Relaxed structures from a DFT study of an adlayer of atomic C on Al-terminated θ-CuAl2(001)

They can include metastable forms and reference structures, such as a clean host or a free molecule. Learned potentials proposed many of the starting structures, and made any amorphous part.

A slab (Al64CCu24), relaxed in rev-vdW-DF2 with the first 48 atoms held:
89
Lattice="12.0884 0 0 0 12.0884 0 0 0 22.5" pbc="T T F"
Al 3.979 0.957 6
Al 10.023 0.957 6
Al 0.957 2.065 6
Al 7.001 2.065 6
Al 5.088 3.979 6
Al 11.132 3.979 6
Al 2.065 5.088 6
Al 8.11 5.088 6
Al 3.979 7.001 6
Al 10.023 7.001 6
Al 0.957 8.11 6
Al 7.001 8.11 6
Al 5.088 10.023 6
Al 11.132 10.023 6
Al 2.065 11.132 6
Al 8.11 11.132 6
Cu 0 0 7.218
Cu 6.044 0 7.218
Cu 3.022 3.022 7.218
Cu 9.066 3.022 7.218
Cu 0 6.044 7.218
Cu 6.044 6.044 7.218
Cu 3.022 9.066 7.218
Cu 9.066 9.066 7.218
Al 2.065 0.957 8.435
Al 8.11 0.957 8.435
Al 5.088 2.065 8.435
Al 11.132 2.065 8.435
Al 0.957 3.979 8.435
Al 7.001 3.979 8.435
Al 3.979 5.088 8.435
Al 10.023 5.088 8.435
Al 2.065 7.001 8.435
Al 8.11 7.001 8.435
Al 5.088 8.11 8.435
Al 11.132 8.11 8.435
Al 0.957 10.023 8.435
Al 7.001 10.023 8.435
Al 3.979 11.132 8.435
Al 10.023 11.132 8.435
Cu 0 0 9.653
Cu 6.044 0 9.653
Cu 3.022 3.022 9.653
Cu 9.066 3.022 9.653
Cu 0 6.044 9.653
Cu 6.044 6.044 9.653
Cu 3.022 9.066 9.653
Cu 9.066 9.066 9.653
Al 9.992 0.935 10.784
Al 3.991 0.971 10.793
Al 0.935 2.097 10.784
Al 5.118 3.944 10.798
Al 11.117 3.991 10.793
Al 8.144 5.118 10.798
Al 3.944 6.97 10.798
Al 0.971 8.097 10.792
Al 6.97 8.144 10.798
Al 11.153 9.992 10.784
Al 8.097 11.118 10.793
Al 2.097 11.153 10.784
Al 7.036 2.028 10.883
Al 2.028 5.052 10.883
Al 10.06 7.037 10.883
Al 5.052 10.061 10.883
Cu 0 0 11.887
Cu 6.044 6.044 12.107
Cu 6.044 0 12.207
Cu 9.128 2.949 12.181
Cu 2.949 2.96 12.181
Cu 0 6.044 12.207
Cu 2.96 9.139 12.182
Cu 9.139 9.128 12.182
Al 8.312 0.688 13.064
Al 5.131 2.152 13.109
Al 0.688 3.777 13.064
Al 7.027 3.97 13.102
Al 3.971 5.061 13.102
Al 9.935 5.131 13.109
Al 2.152 6.956 13.109
Al 8.118 7.027 13.102
Al 5.061 8.118 13.102
Al 11.401 8.312 13.064
Al 6.957 9.936 13.109
Al 3.776 11.401 13.064
Al 1.75 1.025 13.47
Al 11.064 1.751 13.469
Al 1.024 10.339 13.47
Al 10.338 11.065 13.469
C 0 0.001 13.897

A slab (Al64CCu24), relaxed in rev-vdW-DF2 with the first 48 atoms held:
89
Lattice="12.0884 0 0 0 12.0884 0 0 0 22.5" pbc="T T F"
Al 3.979 0.957 6
Al 10.023 0.957 6
Al 0.957 2.065 6
Al 7.001 2.065 6
Al 5.088 3.979 6
Al 11.132 3.979 6
Al 2.065 5.088 6
Al 8.11 5.088 6
Al 3.979 7.001 6
Al 10.023 7.001 6
Al 0.957 8.11 6
Al 7.001 8.11 6
Al 5.088 10.023 6
Al 11.132 10.023 6
Al 2.065 11.132 6
Al 8.11 11.132 6
Cu 0 0 7.218
Cu 6.044 0 7.218
Cu 3.022 3.022 7.218
Cu 9.066 3.022 7.218
Cu 0 6.044 7.218
Cu 6.044 6.044 7.218
Cu 3.022 9.066 7.218
Cu 9.066 9.066 7.218
Al 2.065 0.957 8.435
Al 8.11 0.957 8.435
Al 5.088 2.065 8.435
Al 11.132 2.065 8.435
Al 0.957 3.979 8.435
Al 7.001 3.979 8.435
Al 3.979 5.088 8.435
Al 10.023 5.088 8.435
Al 2.065 7.001 8.435
Al 8.11 7.001 8.435
Al 5.088 8.11 8.435
Al 11.132 8.11 8.435
Al 0.957 10.023 8.435
Al 7.001 10.023 8.435
Al 3.979 11.132 8.435
Al 10.023 11.132 8.435
Cu 0 0 9.653
Cu 6.044 0 9.653
Cu 3.022 3.022 9.653
Cu 9.066 3.022 9.653
Cu 0 6.044 9.653
Cu 6.044 6.044 9.653
Cu 3.022 9.066 9.653
Cu 9.066 9.066 9.653
Al 6.966 2.074 10.72
Al 3.942 0.925 10.768
Al 9.975 0.956 10.816
Al 0.923 2.092 10.816
Al 11.116 3.974 10.809
Al 2.074 5.094 10.841
Al 8.096 5.096 10.816
Al 3.966 6.981 10.819
Al 10.002 6.989 10.812
Al 0.931 8.128 10.803
Al 6.997 8.17 10.8
Al 5.075 10.017 10.803
Al 11.121 10.034 10.846
Al 2.05 11.123 10.822
Al 8.091 11.144 10.839
Al 5.035 3.969 10.914
Cu 6.008 -0.001 12.119
Cu 12.049 0.026 12.129
Cu 8.955 3.041 12.142
Cu 12.073 6.06 12.105
Cu 6.112 6.178 12.09
Cu 2.982 9.043 12.116
Cu 9.059 9.097 12.142
Cu 2.957 3.019 12.164
Al 6.831 3.903 13.011
Al 2.042 0.888 13.105
Al 11.038 2.083 13.131
C 4.849 3.615 13.072
Al 0.816 3.927 13.086
Al 8.228 6.947 13.105
Al 2.04 6.974 13.123
Al 11.146 8.146 13.113
Al 0.906 10.02 13.134
Al 6.935 9.978 13.113
Al 3.935 11.071 13.131
Al 9.912 11.249 13.105
Al 8.018 0.992 13.162
Al 10.052 5.064 13.154
Al 5.052 8.142 13.159
Al 4.771 1.66 13.353
Al 4.046 5.365 13.356

A slab (Al64CCu24), relaxed in rev-vdW-DF2 with the first 48 atoms held:
89
Lattice="12.0884 0 0 0 12.0884 0 0 0 22.5" pbc="T T F"
Al 3.979 0.957 6
Al 10.023 0.957 6
Al 0.957 2.065 6
Al 7.001 2.065 6
Al 5.088 3.979 6
Al 11.132 3.979 6
Al 2.065 5.088 6
Al 8.11 5.088 6
Al 3.979 7.001 6
Al 10.023 7.001 6
Al 0.957 8.11 6
Al 7.001 8.11 6
Al 5.088 10.023 6
Al 11.132 10.023 6
Al 2.065 11.132 6
Al 8.11 11.132 6
Cu 0 0 7.218
Cu 6.044 0 7.218
Cu 3.022 3.022 7.218
Cu 9.066 3.022 7.218
Cu 0 6.044 7.218
Cu 6.044 6.044 7.218
Cu 3.022 9.066 7.218
Cu 9.066 9.066 7.218
Al 2.065 0.957 8.435
Al 8.11 0.957 8.435
Al 5.088 2.065 8.435
Al 11.132 2.065 8.435
Al 0.957 3.979 8.435
Al 7.001 3.979 8.435
Al 3.979 5.088 8.435
Al 10.023 5.088 8.435
Al 2.065 7.001 8.435
Al 8.11 7.001 8.435
Al 5.088 8.11 8.435
Al 11.132 8.11 8.435
Al 0.957 10.023 8.435
Al 7.001 10.023 8.435
Al 3.979 11.132 8.435
Al 10.023 11.132 8.435
Cu 0 0 9.653
Cu 6.044 0 9.653
Cu 3.022 3.022 9.653
Cu 9.066 3.022 9.653
Cu 0 6.044 9.653
Cu 6.044 6.044 9.653
Cu 3.022 9.066 9.653
Cu 9.066 9.066 9.653
Al 3.943 0.947 10.721
Al 9.989 0.929 10.815
Al 0.92 2.097 10.768
Al 6.954 2.067 10.816
Al 5.07 3.968 10.839
Al 11.116 3.987 10.822
Al 2.052 5.093 10.804
Al 8.101 5.079 10.844
Al 3.974 6.94 10.8
Al 9.998 6.984 10.805
Al 0.944 8.13 10.819
Al 6.98 8.122 10.812
Al 5.074 10.014 10.815
Al 11.14 10.016 10.841
Al 8.093 11.137 10.81
Al 2.013 11.142 10.915
Cu 2.987 3.022 12.12
Cu 9.029 2.996 12.127
Cu 6.037 6.016 12.14
Cu 12.047 6.068 12.117
Cu 3.088 8.932 12.088
Cu 9.051 9.052 12.105
Cu 5.93 12.071 12.145
Cu 12.024 0.002 12.164
Al 3.807 11.203 13.01
Al 8.016 0.941 13.13
Al 11.106 2.131 13.104
Al 6.901 3.872 13.105
Al 0.912 4.038 13.13
Al 3.913 5.134 13.113
Al 9.97 5.09 13.133
Al 8.123 6.966 13.112
Al 11.109 8.14 13.124
Al 5.204 8.163 13.103
Al 9.882 11.185 13.086
C 1.828 11.5 13.079
Al 5.008 2.043 13.151
Al 2.03 6.968 13.158
Al 7.027 10.046 13.154
Al 1.743 1.365 13.352
Al 1.026 9.748 13.357

A slab (Al64CCu24), relaxed in rev-vdW-DF2 with the first 48 atoms held:
89
Lattice="12.0884 0 0 0 12.0884 0 0 0 22.5" pbc="T T F"
Al 3.979 0.957 6
Al 10.023 0.957 6
Al 0.957 2.065 6
Al 7.001 2.065 6
Al 5.088 3.979 6
Al 11.132 3.979 6
Al 2.065 5.088 6
Al 8.11 5.088 6
Al 3.979 7.001 6
Al 10.023 7.001 6
Al 0.957 8.11 6
Al 7.001 8.11 6
Al 5.088 10.023 6
Al 11.132 10.023 6
Al 2.065 11.132 6
Al 8.11 11.132 6
Cu 0 0 7.218
Cu 6.044 0 7.218
Cu 3.022 3.022 7.218
Cu 9.066 3.022 7.218
Cu 0 6.044 7.218
Cu 6.044 6.044 7.218
Cu 3.022 9.066 7.218
Cu 9.066 9.066 7.218
Al 2.065 0.957 8.435
Al 8.11 0.957 8.435
Al 5.088 2.065 8.435
Al 11.132 2.065 8.435
Al 0.957 3.979 8.435
Al 7.001 3.979 8.435
Al 3.979 5.088 8.435
Al 10.023 5.088 8.435
Al 2.065 7.001 8.435
Al 8.11 7.001 8.435
Al 5.088 8.11 8.435
Al 11.132 8.11 8.435
Al 0.957 10.023 8.435
Al 7.001 10.023 8.435
Al 3.979 11.132 8.435
Al 10.023 11.132 8.435
Cu 0 0 9.653
Cu 6.044 0 9.653
Cu 3.022 3.022 9.653
Cu 9.066 3.022 9.653
Cu 0 6.044 9.653
Cu 6.044 6.044 9.653
Cu 3.022 9.066 9.653
Cu 9.066 9.066 9.653
Al 10.028 0.96 10.819
Al 0.988 2.025 10.837
Al 6.977 2.068 10.784
Al 11.159 3.939 10.814
Al 5.091 3.955 10.784
Al 2.087 5.12 10.789
Al 3.982 7.006 10.819
Al 10.001 6.979 10.803
Al 0.951 8.119 10.826
Al 6.962 8.136 10.814
Al 11.14 10.017 10.826
Al 5.048 10.053 10.837
Al 2.096 11.162 10.83
Al 8.141 11.153 10.789
Al 3.979 0.956 10.869
Al 8.097 5.075 10.86
Cu 6.069 0.001 12.076
Cu 3.023 3.048 12.076
Cu 9.017 3.027 12.149
Cu 0.009 6.028 12.118
Cu 6.049 5.995 12.148
Cu 9.051 9.075 12.118
Cu 3.017 9.095 12.156
Cu 0.028 12.083 12.155
Al 8.098 0.939 13.118
Al 11.137 2.103 13.115
Al 6.709 3.687 13.057
Al 0.947 3.943 13.093
Al 3.96 5.077 13.117
Al 9.998 5.121 13.093
Al 2.112 6.952 13.095
Al 8.143 6.977 13.093
Al 5.124 8.116 13.116
Al 11.125 8.102 13.108
Al 0.884 9.951 13.097
Al 6.963 10.014 13.093
Al 9.973 11.179 13.094
Al 1.921 1.091 13.32
Al 4.099 11.001 13.309
Al 4.83 1.808 13.537
C 3.534 0.522 14.19

A slab (Al64C4Cu24), relaxed in rev-vdW-DF2 with the first 48 atoms held:
92
Lattice="12.0884 0 0 0 12.0884 0 0 0 22.5" pbc="T T F"
Al 3.979 0.957 6
Al 10.023 0.957 6
Al 0.957 2.065 6
Al 7.001 2.065 6
Al 5.088 3.979 6
Al 11.132 3.979 6
Al 2.065 5.088 6
Al 8.11 5.088 6
Al 3.979 7.001 6
Al 10.023 7.001 6
Al 0.957 8.11 6
Al 7.001 8.11 6
Al 5.088 10.023 6
Al 11.132 10.023 6
Al 2.065 11.132 6
Al 8.11 11.132 6
Cu 0 0 7.218
Cu 6.044 0 7.218
Cu 3.022 3.022 7.218
Cu 9.066 3.022 7.218
Cu 0 6.044 7.218
Cu 6.044 6.044 7.218
Cu 3.022 9.066 7.218
Cu 9.066 9.066 7.218
Al 2.065 0.957 8.435
Al 8.11 0.957 8.435
Al 5.088 2.065 8.435
Al 11.132 2.065 8.435
Al 0.957 3.979 8.435
Al 7.001 3.979 8.435
Al 3.979 5.088 8.435
Al 10.023 5.088 8.435
Al 2.065 7.001 8.435
Al 8.11 7.001 8.435
Al 5.088 8.11 8.435
Al 11.132 8.11 8.435
Al 0.957 10.023 8.435
Al 7.001 10.023 8.435
Al 3.979 11.132 8.435
Al 10.023 11.132 8.435
Cu 0 0 9.653
Cu 6.044 0 9.653
Cu 3.022 3.022 9.653
Cu 9.066 3.022 9.653
Cu 0 6.044 9.653
Cu 6.044 6.044 9.653
Cu 3.022 9.066 9.653
Cu 9.066 9.066 9.653
Al 3.913 0.892 10.732
Al 11.196 3.915 10.733
Al 3.913 6.936 10.732
Al 11.197 9.958 10.733
Al 10.024 0.925 10.78
Al 0.972 1.957 10.842
Al 5.085 3.947 10.78
Al 2.05 4.979 10.842
Al 10.024 6.968 10.78
Al 0.972 8.001 10.842
Al 5.086 9.991 10.78
Al 2.05 11.023 10.842
Al 7.01 1.98 10.933
Al 8.101 5.002 10.937
Al 7.01 8.024 10.933
Al 8.102 11.047 10.935
Cu 9.228 2.944 12.113
Cu 5.884 5.964 12.113
Cu 9.227 8.988 12.113
Cu 5.884 12.009 12.113
Cu 2.963 2.873 12.15
Cu 0.059 5.896 12.15
Cu 2.964 8.918 12.151
Cu 0.059 11.939 12.15
C 6.716 1.701 13.021
C 8.394 4.722 13.027
C 6.716 7.746 13.021
C 8.395 10.767 13.025
Al 2.302 0.542 13.092
Al 0.719 3.565 13.092
Al 2.303 6.586 13.092
Al 0.719 9.608 13.092
Al 8.365 0.688 13.343
Al 6.744 3.709 13.342
Al 8.364 6.731 13.344
Al 6.746 9.753 13.342
Al 10.904 1.62 13.446
Al 4.744 1.797 13.44
Al 4.206 4.641 13.446
Al 10.367 4.819 13.442
Al 10.903 7.664 13.447
Al 4.745 7.841 13.441
Al 4.207 10.686 13.447
Al 10.367 10.863 13.442

A slab (Al64C4Cu24), relaxed in rev-vdW-DF2 with the first 48 atoms held:
92
Lattice="12.0884 0 0 0 12.0884 0 0 0 22.5" pbc="T T F"
Al 3.979 0.957 6
Al 10.023 0.957 6
Al 0.957 2.065 6
Al 7.001 2.065 6
Al 5.088 3.979 6
Al 11.132 3.979 6
Al 2.065 5.088 6
Al 8.11 5.088 6
Al 3.979 7.001 6
Al 10.023 7.001 6
Al 0.957 8.11 6
Al 7.001 8.11 6
Al 5.088 10.023 6
Al 11.132 10.023 6
Al 2.065 11.132 6
Al 8.11 11.132 6
Cu 0 0 7.218
Cu 6.044 0 7.218
Cu 3.022 3.022 7.218
Cu 9.066 3.022 7.218
Cu 0 6.044 7.218
Cu 6.044 6.044 7.218
Cu 3.022 9.066 7.218
Cu 9.066 9.066 7.218
Al 2.065 0.957 8.435
Al 8.11 0.957 8.435
Al 5.088 2.065 8.435
Al 11.132 2.065 8.435
Al 0.957 3.979 8.435
Al 7.001 3.979 8.435
Al 3.979 5.088 8.435
Al 10.023 5.088 8.435
Al 2.065 7.001 8.435
Al 8.11 7.001 8.435
Al 5.088 8.11 8.435
Al 11.132 8.11 8.435
Al 0.957 10.023 8.435
Al 7.001 10.023 8.435
Al 3.979 11.132 8.435
Al 10.023 11.132 8.435
Cu 0 0 9.653
Cu 6.044 0 9.653
Cu 3.022 3.022 9.653
Cu 9.066 3.022 9.653
Cu 0 6.044 9.653
Cu 6.044 6.044 9.653
Cu 3.022 9.066 9.653
Cu 9.066 9.066 9.653
Al 6.977 2.145 10.724
Al 3.958 7.05 10.744
Al 6.943 8.167 10.717
Al 9.958 0.987 10.789
Al 0.86 2.106 10.781
Al 8.088 5.154 10.779
Al 0.898 8.175 10.751
Al 1.983 11.131 10.778
Al 8.101 11.124 10.765
Al 4.005 0.894 10.859
Al 5.015 4.026 10.907
Al 11.077 4.021 10.875
Al 2.046 5.083 10.909
Al 10.017 7.05 10.887
Al 11.085 10.088 10.866
Al 5.024 10.059 10.967
Cu 11.943 0.077 12.111
Cu 6.259 0.157 12.076
Cu 2.924 2.831 12.088
Cu 8.939 3.138 12.081
Cu 5.9 6.19 12.144
Cu 2.887 9.142 12.078
Cu 12.036 6.127 12.193
Cu 9.04 9.111 12.221
C 3.749 1.041 12.947
C 5.106 4.104 12.991
C 1.817 5.36 12.977
Al 6.872 9.954 13.011
Al 9.888 5.236 13.122
Al 11.301 8.421 13.115
C 4.887 9.802 13.124
Al 9.683 11.421 13.101
Al 10.831 2.028 13.232
Al 7.971 7.061 13.162
Al 0.776 3.725 13.263
Al 7.118 4.243 13.286
Al 1.707 1.082 13.389
Al 5.304 2.144 13.384
Al 1.797 7.37 13.378
Al 1.055 10.379 13.406
Al 7.891 1.372 13.497
Al 3.731 5.394 13.46
Al 4.608 7.874 13.475
Al 3.617 11.224 13.487

A slab (Al64C4Cu24), relaxed in rev-vdW-DF2 with the first 48 atoms held:
92
Lattice="12.0884 0 0 0 12.0884 0 0 0 22.5" pbc="T T F"
Al 3.979 0.957 6
Al 10.023 0.957 6
Al 0.957 2.065 6
Al 7.001 2.065 6
Al 5.088 3.979 6
Al 11.132 3.979 6
Al 2.065 5.088 6
Al 8.11 5.088 6
Al 3.979 7.001 6
Al 10.023 7.001 6
Al 0.957 8.11 6
Al 7.001 8.11 6
Al 5.088 10.023 6
Al 11.132 10.023 6
Al 2.065 11.132 6
Al 8.11 11.132 6
Cu 0 0 7.218
Cu 6.044 0 7.218
Cu 3.022 3.022 7.218
Cu 9.066 3.022 7.218
Cu 0 6.044 7.218
Cu 6.044 6.044 7.218
Cu 3.022 9.066 7.218
Cu 9.066 9.066 7.218
Al 2.065 0.957 8.435
Al 8.11 0.957 8.435
Al 5.088 2.065 8.435
Al 11.132 2.065 8.435
Al 0.957 3.979 8.435
Al 7.001 3.979 8.435
Al 3.979 5.088 8.435
Al 10.023 5.088 8.435
Al 2.065 7.001 8.435
Al 8.11 7.001 8.435
Al 5.088 8.11 8.435
Al 11.132 8.11 8.435
Al 0.957 10.023 8.435
Al 7.001 10.023 8.435
Al 3.979 11.132 8.435
Al 10.023 11.132 8.435
Cu 0 0 9.653
Cu 6.044 0 9.653
Cu 3.022 3.022 9.653
Cu 9.066 3.022 9.653
Cu 0 6.044 9.653
Cu 6.044 6.044 9.653
Cu 3.022 9.066 9.653
Cu 9.066 9.066 9.653
Al 9.984 0.902 10.71
Al 5.17 3.886 10.693
Al 11.162 3.963 10.731
Al 3.928 6.906 10.743
Al 11.219 9.941 10.71
Al 3.928 0.918 10.777
Al 0.955 2.022 10.8
Al 8.135 5.06 10.807
Al 1.01 8.043 10.803
Al 5.084 10.004 10.787
Al 2.066 11.08 10.824
Al 7.049 1.921 10.945
Al 2.009 4.974 10.937
Al 10.038 6.983 10.889
Al 6.976 8.075 10.976
Al 8.104 11.059 10.983
Cu 12.026 12.007 11.912
Cu 9.304 2.884 12.144
Cu 9.296 9.067 12.123
Cu 5.856 11.976 12.143
Cu 2.918 2.894 12.212
Cu 6.101 5.865 12.168
Cu 12.079 5.951 12.203
Cu 3.009 9.01 12.166
Al 7.024 3.725 13.048
C 6.772 1.721 13.058
Al 0.574 3.627 13.081
Al 2.132 6.794 13.128
C 6.664 7.891 13.108
Al 11.44 8.168 13.095
C 8.563 10.823 13.146
Al 4.058 4.865 13.165
Al 9.954 5.019 13.161
Al 3.819 11.146 13.196
Al 4.781 1.801 13.341
Al 4.709 7.683 13.307
Al 6.828 9.89 13.259
Al 8.428 0.718 13.354
Al 1.764 0.894 13.435
Al 8.394 7.036 13.377
Al 1.121 10.23 13.454
Al 11.024 1.587 13.647
Al 10.525 10.736 13.581
C 0.024 11.941 13.926

A slab (Al64C4Cu24), relaxed in rev-vdW-DF2 with the first 48 atoms held:
92
Lattice="12.0884 0 0 0 12.0884 0 0 0 22.5" pbc="T T F"
Al 3.979 0.957 6
Al 10.023 0.957 6
Al 0.957 2.065 6
Al 7.001 2.065 6
Al 5.088 3.979 6
Al 11.132 3.979 6
Al 2.065 5.088 6
Al 8.11 5.088 6
Al 3.979 7.001 6
Al 10.023 7.001 6
Al 0.957 8.11 6
Al 7.001 8.11 6
Al 5.088 10.023 6
Al 11.132 10.023 6
Al 2.065 11.132 6
Al 8.11 11.132 6
Cu 0 0 7.218
Cu 6.044 0 7.218
Cu 3.022 3.022 7.218
Cu 9.066 3.022 7.218
Cu 0 6.044 7.218
Cu 6.044 6.044 7.218
Cu 3.022 9.066 7.218
Cu 9.066 9.066 7.218
Al 2.065 0.957 8.435
Al 8.11 0.957 8.435
Al 5.088 2.065 8.435
Al 11.132 2.065 8.435
Al 0.957 3.979 8.435
Al 7.001 3.979 8.435
Al 3.979 5.088 8.435
Al 10.023 5.088 8.435
Al 2.065 7.001 8.435
Al 8.11 7.001 8.435
Al 5.088 8.11 8.435
Al 11.132 8.11 8.435
Al 0.957 10.023 8.435
Al 7.001 10.023 8.435
Al 3.979 11.132 8.435
Al 10.023 11.132 8.435
Cu 0 0 9.653
Cu 6.044 0 9.653
Cu 3.022 3.022 9.653
Cu 9.066 3.022 9.653
Cu 0 6.044 9.653
Cu 6.044 6.044 9.653
Cu 3.022 9.066 9.653
Cu 9.066 9.066 9.653
Al 3.913 0.936 10.729
Al 6.99 2.074 10.739
Al 6.932 8.203 10.695
Al 9.964 0.897 10.774
Al 0.887 2.114 10.776
Al 2.011 5.084 10.826
Al 3.945 6.943 10.791
Al 9.97 7.045 10.752
Al 0.869 8.137 10.808
Al 8 11.128 10.836
Al 5.042 3.96 10.929
Al 11.046 4.014 10.855
Al 8.024 5.08 10.885
Al 11.014 10.046 10.921
Al 4.932 10.071 10.921
Al 1.961 11.098 10.927
Cu 5.919 0.144 12.075
Cu 9.001 2.906 12.115
Cu 2.919 3.006 12.121
Cu 11.859 6.068 12.129
Cu 6.006 6.241 12.067
Cu 2.931 8.872 12.145
Cu 11.932 0.011 12.194
Cu 8.864 9.136 12.167
C 4.802 3.654 13.01
C 7.732 5.406 12.972
C 4.686 9.785 13.017
C 1.69 11.345 12.992
Al 11.079 2.171 13.141
Al 9.723 5.231 13.103
Al 6.712 10.009 13.089
Al 9.655 11.418 13.117
Al 0.881 4.064 13.166
Al 1.76 6.974 13.249
Al 0.678 9.675 13.249
Al 6.787 3.704 13.303
Al 3.798 5.31 13.296
Al 7.725 1.153 13.441
Al 1.719 1.26 13.375
Al 10.723 7.946 13.375
Al 3.641 11.38 13.4
Al 4.672 1.715 13.521
Al 7.75 7.366 13.546
Al 4.93 7.872 13.531

A slab (Al64C8Cu24), relaxed in rev-vdW-DF2 with the first 48 atoms held:
96
Lattice="12.0884 0 0 0 12.0884 0 0 0 22.5" pbc="T T F"
Al 3.979 0.957 6
Al 10.023 0.957 6
Al 0.957 2.065 6
Al 7.001 2.065 6
Al 5.088 3.979 6
Al 11.132 3.979 6
Al 2.065 5.088 6
Al 8.11 5.088 6
Al 3.979 7.001 6
Al 10.023 7.001 6
Al 0.957 8.11 6
Al 7.001 8.11 6
Al 5.088 10.023 6
Al 11.132 10.023 6
Al 2.065 11.132 6
Al 8.11 11.132 6
Cu 0 0 7.218
Cu 6.044 0 7.218
Cu 3.022 3.022 7.218
Cu 9.066 3.022 7.218
Cu 0 6.044 7.218
Cu 6.044 6.044 7.218
Cu 3.022 9.066 7.218
Cu 9.066 9.066 7.218
Al 2.065 0.957 8.435
Al 8.11 0.957 8.435
Al 5.088 2.065 8.435
Al 11.132 2.065 8.435
Al 0.957 3.979 8.435
Al 7.001 3.979 8.435
Al 3.979 5.088 8.435
Al 10.023 5.088 8.435
Al 2.065 7.001 8.435
Al 8.11 7.001 8.435
Al 5.088 8.11 8.435
Al 11.132 8.11 8.435
Al 0.957 10.023 8.435
Al 7.001 10.023 8.435
Al 3.979 11.132 8.435
Al 10.023 11.132 8.435
Cu 0 0 9.653
Cu 6.044 0 9.653
Cu 3.022 3.022 9.653
Cu 9.066 3.022 9.653
Cu 0 6.044 9.653
Cu 6.044 6.044 9.653
Cu 3.022 9.066 9.653
Cu 9.066 9.066 9.653
Al 3.878 0.87 10.733
Al 9.922 0.87 10.733
Al 0.856 2.151 10.733
Al 6.9 2.152 10.733
Al 3.879 6.914 10.733
Al 9.922 6.915 10.733
Al 0.856 8.196 10.733
Al 6.899 8.197 10.733
Al 4.885 4.038 10.995
Al 10.931 4.038 10.993
Al 1.864 5.028 10.994
Al 7.908 5.029 10.994
Al 4.885 10.083 10.995
Al 10.93 10.082 10.995
Al 1.863 11.073 10.996
Al 7.908 11.072 10.994
Cu 5.857 0.201 12.099
Cu 11.899 0.2 12.099
Cu 2.834 2.819 12.099
Cu 8.879 2.821 12.098
Cu 5.857 6.246 12.099
Cu 11.9 6.246 12.099
Cu 2.834 8.865 12.098
Cu 8.877 8.866 12.099
C 4.538 3.707 13.061
C 10.582 3.706 13.059
C 1.515 5.359 13.06
C 7.56 5.359 13.06
C 4.537 9.751 13.059
C 10.582 9.752 13.061
C 1.515 11.402 13.061
C 7.559 11.403 13.059
Al 0.473 3.725 13.35
Al 6.517 3.724 13.35
Al 3.495 5.341 13.353
Al 9.54 5.341 13.351
Al 0.473 9.767 13.352
Al 6.517 9.768 13.351
Al 3.495 11.386 13.354
Al 9.539 11.386 13.353
Al 1.515 1.279 13.591
Al 7.563 1.28 13.591
Al 4.541 1.742 13.591
Al 10.586 1.742 13.592
Al 1.52 7.324 13.591
Al 7.563 7.323 13.593
Al 4.54 7.786 13.592
Al 10.582 7.786 13.591

A slab (Al64C8Cu24), relaxed in rev-vdW-DF2 with the first 48 atoms held:
96
Lattice="12.0884 0 0 0 12.0884 0 0 0 22.5" pbc="T T F"
Al 3.979 0.957 6
Al 10.023 0.957 6
Al 0.957 2.065 6
Al 7.001 2.065 6
Al 5.088 3.979 6
Al 11.132 3.979 6
Al 2.065 5.088 6
Al 8.11 5.088 6
Al 3.979 7.001 6
Al 10.023 7.001 6
Al 0.957 8.11 6
Al 7.001 8.11 6
Al 5.088 10.023 6
Al 11.132 10.023 6
Al 2.065 11.132 6
Al 8.11 11.132 6
Cu 0 0 7.218
Cu 6.044 0 7.218
Cu 3.022 3.022 7.218
Cu 9.066 3.022 7.218
Cu 0 6.044 7.218
Cu 6.044 6.044 7.218
Cu 3.022 9.066 7.218
Cu 9.066 9.066 7.218
Al 2.065 0.957 8.435
Al 8.11 0.957 8.435
Al 5.088 2.065 8.435
Al 11.132 2.065 8.435
Al 0.957 3.979 8.435
Al 7.001 3.979 8.435
Al 3.979 5.088 8.435
Al 10.023 5.088 8.435
Al 2.065 7.001 8.435
Al 8.11 7.001 8.435
Al 5.088 8.11 8.435
Al 11.132 8.11 8.435
Al 0.957 10.023 8.435
Al 7.001 10.023 8.435
Al 3.979 11.132 8.435
Al 10.023 11.132 8.435
Cu 0 0 9.653
Cu 6.044 0 9.653
Cu 3.022 3.022 9.653
Cu 9.066 3.022 9.653
Cu 0 6.044 9.653
Cu 6.044 6.044 9.653
Cu 3.022 9.066 9.653
Cu 9.066 9.066 9.653
Al 9.962 0.814 10.717
Al 3.838 0.866 10.663
Al 0.878 2.077 10.738
Al 3.894 6.899 10.73
Al 6.894 8.139 10.685
Al 9.925 6.956 10.797
Al 0.918 8.137 10.781
Al 11.061 9.992 10.775
Al 6.955 2.096 10.859
Al 11.013 4.011 10.948
Al 7.97 11.027 10.943
Al 4.854 4.024 10.964
Al 1.881 5.016 10.981
Al 7.956 5.006 10.973
Al 4.95 10.068 10.983
Al 1.921 11.071 10.979
Cu 5.813 0.175 12.034
Cu 2.819 2.744 12.136
Cu 9.105 2.718 12.056
Cu 5.875 6.185 12.103
Cu 11.901 6.213 12.134
Cu 2.921 8.864 12.094
Cu 8.835 8.881 12.093
Cu 11.835 11.964 12.139
C 6.724 1.757 13.02
C 10.691 3.612 13.037
C 7.627 5.236 13.044
C 8.109 10.787 13.004
C 1.68 11.322 13.046
C 4.473 3.698 13.066
C 1.529 5.368 13.052
C 4.656 9.738 13.062
Al 6.457 3.694 13.241
Al 0.561 3.692 13.32
Al 3.501 5.34 13.349
Al 0.573 9.723 13.329
Al 8.261 0.645 13.421
Al 9.627 5.222 13.36
Al 6.612 9.586 13.37
Al 10.082 10.631 13.408
Al 3.64 11.397 13.391
Al 1.407 1.169 13.507
Al 10.534 7.776 13.532
Al 10.724 1.602 13.593
Al 4.687 1.742 13.578
Al 7.663 7.179 13.607
Al 1.614 7.31 13.566
Al 4.569 7.762 13.613
